Relaxed surfaces of SiC (P63mc)

Miller indices refer to the conventional cell with roughly a = 3.1 Å, c = 5.0 Å. A slab's termination, or an adsorbate's site, needn't be the most stable one. Unless it was free, the lattice is the bulk crystal's, which may come from another functional.

A (10-10) slab (8 C and 8 Si atoms), relaxed in r2SCAN:
16
Lattice="3.0754 0 0 0 5.0481 0 0 0 22.5979" pbc="T T F"
C 1.538 1.836 6.955
Si 1.538 0.117 7.106
Si 0 2.478 7.677
C 0 4.367 7.709
Si 0 0.023 9.543
C 0 1.909 9.532
Si 1.538 2.527 10.403
C 1.538 4.426 10.4
Si 1.538 0.003 12.195
C 1.538 1.902 12.198
Si 0 2.547 13.055
C 0 4.433 13.065
C 0 1.843 14.889
Si 0 5.002 14.92
Si 1.538 2.641 15.491
C 1.538 4.36 15.643

A (10-10) slab with H added as an adsorbate (32 C, 1 H and 32 Si atoms, net moment 1 μB), relaxed in r2SCAN with the first 32 atoms held:
65
Lattice="6.1508 5.0481 0 -6.1508 5.0481 0 0 0 22.5979" pbc="T T F"
C -1.538 1.836 5.705
C 1.538 1.836 5.705
C -1.538 6.885 5.705
C 1.538 6.885 5.705
Si -4.613 5.165 5.856
Si -1.538 5.165 5.856
Si 1.538 5.165 5.856
Si 4.613 5.165 5.856
Si 0 2.478 6.427
Si -3.075 7.526 6.427
Si 0 7.526 6.427
Si 3.075 7.526 6.427
C -3.075 4.367 6.459
C 0 4.367 6.459
C 3.075 4.367 6.459
C 0 9.415 6.459
Si 0 0.023 8.293
C 0 1.909 8.282
Si -3.075 5.071 8.293
Si 0 5.071 8.293
Si 3.075 5.071 8.293
C -3.075 6.957 8.282
C 0 6.957 8.282
C 3.075 6.957 8.282
C -4.613 4.426 9.15
C -1.538 4.426 9.15
C 1.538 4.426 9.15
C 4.613 4.426 9.15
Si -1.538 2.527 9.153
Si 1.538 2.527 9.153
Si -1.538 7.575 9.153
Si 1.538 7.575 9.153
C -1.539 1.905 10.947
C 1.537 1.905 10.947
Si -4.613 5.054 10.939
Si -1.541 5.054 10.945
Si 1.537 5.055 10.942
Si 4.616 5.054 10.945
C -1.537 6.953 10.947
C 1.537 6.95 10.943
Si -3.085 2.536 11.819
Si -0.002 2.554 11.8
Si 3.077 2.554 11.8
C -3.089 4.429 11.821
C -0.002 4.438 11.813
C 3.077 4.439 11.813
Si 0.009 7.584 11.819
C 0.013 9.477 11.821
C 0 1.852 13.637
Si -3.062 5.013 13.639
C -3.077 6.901 13.637
C 0.009 6.917 13.625
C 3.066 6.917 13.624
Si -0.015 10.06 13.64
Si -0.006 5.029 13.664
Si 3.08 5.029 13.664
Si -1.546 2.651 14.224
Si 1.537 2.665 14.228
Si -1.531 7.699 14.224
C -1.539 4.373 14.391
C 1.537 4.382 14.377
C 4.613 4.372 14.392
C -4.613 4.401 14.476
Si 1.537 7.568 14.511
H -4.612 4.784 15.505

A (10-10) slab with H added as an adsorbate (32 C, 1 H and 32 Si atoms, net moment 1 μB), relaxed in r2SCAN with the first 32 atoms held:
65
Lattice="6.1508 5.0481 0 -6.1508 5.0481 0 0 0 22.5979" pbc="T T F"
C -1.538 1.836 5.705
C 1.538 1.836 5.705
C -1.538 6.885 5.705
C 1.538 6.885 5.705
Si -4.613 5.165 5.856
Si -1.538 5.165 5.856
Si 1.538 5.165 5.856
Si 4.613 5.165 5.856
Si 0 2.478 6.427
Si -3.075 7.526 6.427
Si 0 7.526 6.427
Si 3.075 7.526 6.427
C -3.075 4.367 6.459
C 0 4.367 6.459
C 3.075 4.367 6.459
C 0 9.415 6.459
Si 0 0.023 8.293
C 0 1.909 8.282
Si -3.075 5.071 8.293
Si 0 5.071 8.293
Si 3.075 5.071 8.293
C -3.075 6.957 8.282
C 0 6.957 8.282
C 3.075 6.957 8.282
C -4.613 4.426 9.15
C -1.538 4.426 9.15
C 1.538 4.426 9.15
C 4.613 4.426 9.15
Si -1.538 2.527 9.153
Si 1.538 2.527 9.153
Si -1.538 7.575 9.153
Si 1.538 7.575 9.153
C -1.535 1.905 10.948
C 1.538 1.903 10.943
Si -4.613 5.055 10.943
Si -1.539 5.055 10.943
Si 1.538 5.053 10.94
Si 4.615 5.055 10.943
C -1.541 6.954 10.948
C 1.538 6.952 10.948
Si 0.009 2.535 11.823
Si 3.066 2.535 11.823
Si -3.073 2.554 11.8
C -3.074 4.437 11.813
C 0.006 4.429 11.812
C 3.069 4.429 11.812
Si -0.003 7.602 11.8
C -0.001 9.485 11.813
C 0.011 1.861 13.626
Si -0.028 5.023 13.641
Si 3.103 5.023 13.64
C -3.087 6.91 13.626
C -0.002 6.904 13.639
C 3.078 6.904 13.639
Si -3.072 5.023 13.667
Si -0.004 10.071 13.666
Si -1.524 2.648 14.228
Si -1.551 7.696 14.228
Si 1.538 7.706 14.236
C 1.538 4.345 14.303
C -4.613 4.373 14.378
C -1.539 4.369 14.396
C 4.614 4.369 14.395
Si 1.538 2.514 14.514
H 1.537 2.106 15.942

A (10-10) slab (32 C and 32 Si atoms), relaxed in HSE06+D4 with the first 32 atoms held:
64
Lattice="6.1508 5.0481 0 -6.1508 5.0481 0 0 0 22.5979" pbc="T T F"
C -1.538 1.836 5.705
C 1.538 1.836 5.705
C -1.538 6.885 5.705
C 1.538 6.885 5.705
Si -4.613 5.165 5.856
Si -1.538 5.165 5.856
Si 1.538 5.165 5.856
Si 4.613 5.165 5.856
Si 0 2.478 6.427
Si -3.075 7.526 6.427
Si 0 7.526 6.427
Si 3.075 7.526 6.427
C -3.075 4.367 6.459
C 0 4.367 6.459
C 3.075 4.367 6.459
C 0 9.415 6.459
Si 0 0.023 8.293
C 0 1.909 8.282
Si -3.075 5.071 8.293
Si 0 5.071 8.293
Si 3.075 5.071 8.293
C -3.075 6.957 8.282
C 0 6.957 8.282
C 3.075 6.957 8.282
C -4.613 4.426 9.15
C -1.538 4.426 9.15
C 1.538 4.426 9.15
C 4.613 4.426 9.15
Si -1.538 2.527 9.153
Si 1.538 2.527 9.153
Si -1.538 7.575 9.153
Si 1.538 7.575 9.153
C -1.538 1.902 10.937
C 1.538 1.902 10.937
Si -4.613 5.054 10.93
Si -1.538 5.054 10.93
Si 1.538 5.054 10.93
Si 4.613 5.054 10.93
C -1.538 6.95 10.937
C 1.538 6.95 10.937
Si -3.075 2.55 11.779
Si 0 2.55 11.779
Si 3.075 2.55 11.779
C -3.075 4.434 11.786
C 0 4.434 11.786
C 3.075 4.434 11.786
Si 0 7.599 11.779
C 0 9.482 11.786
C 0 1.842 13.605
Si -3.075 5.002 13.628
Si 0 5.002 13.628
Si 3.075 5.002 13.628
C -3.075 6.89 13.605
C 0 6.89 13.605
C 3.075 6.89 13.605
Si 0 10.05 13.628
Si -1.538 2.649 14.182
Si 1.538 2.649 14.182
Si -1.538 7.697 14.182
Si 1.538 7.697 14.182
C -4.613 4.362 14.35
C -1.538 4.362 14.35
C 1.538 4.362 14.35
C 4.613 4.362 14.35

A (10-10) slab with H added as an adsorbate (32 C, 1 H and 32 Si atoms, net moment 1 μB), relaxed in HSE06+D4 with the first 32 atoms held:
65
Lattice="6.1508 5.0481 0 -6.1508 5.0481 0 0 0 22.5979" pbc="T T F"
C -1.538 1.836 5.705
C 1.538 1.836 5.705
C -1.538 6.885 5.705
C 1.538 6.885 5.705
Si -4.613 5.165 5.856
Si -1.538 5.165 5.856
Si 1.538 5.165 5.856
Si 4.613 5.165 5.856
Si 0 2.478 6.427
Si -3.075 7.526 6.427
Si 0 7.526 6.427
Si 3.075 7.526 6.427
C -3.075 4.367 6.459
C 0 4.367 6.459
C 3.075 4.367 6.459
C 0 9.415 6.459
Si 0 0.023 8.293
C 0 1.909 8.282
Si -3.075 5.071 8.293
Si 0 5.071 8.293
Si 3.075 5.071 8.293
C -3.075 6.957 8.282
C 0 6.957 8.282
C 3.075 6.957 8.282
C -4.613 4.426 9.15
C -1.538 4.426 9.15
C 1.538 4.426 9.15
C 4.613 4.426 9.15
Si -1.538 2.527 9.153
Si 1.538 2.527 9.153
Si -1.538 7.575 9.153
Si 1.538 7.575 9.153
C -1.539 1.905 10.936
C 1.538 1.905 10.936
Si -4.613 5.058 10.923
Si -1.542 5.057 10.931
Si 1.538 5.058 10.927
Si 4.617 5.057 10.931
C 1.538 6.949 10.931
C -1.537 6.953 10.936
Si -3.086 2.539 11.793
Si -0.002 2.557 11.774
Si 3.077 2.557 11.774
C -3.09 4.429 11.791
C -0.002 4.439 11.783
C 3.078 4.439 11.783
Si 0.01 7.587 11.793
C 0.014 9.477 11.792
C 0.002 1.852 13.603
Si -3.061 5.013 13.599
Si -0.005 5.028 13.623
Si 3.081 5.028 13.623
C -3.077 6.9 13.603
C 0.009 6.916 13.589
C 3.067 6.916 13.589
Si -0.014 10.061 13.599
Si -1.545 2.658 14.164
Si 1.538 2.674 14.168
Si -1.531 7.706 14.164
C -1.538 4.374 14.349
C 1.538 4.383 14.335
C 4.614 4.374 14.349
C -4.613 4.403 14.431
Si 1.538 7.571 14.467
H -4.613 4.779 15.463
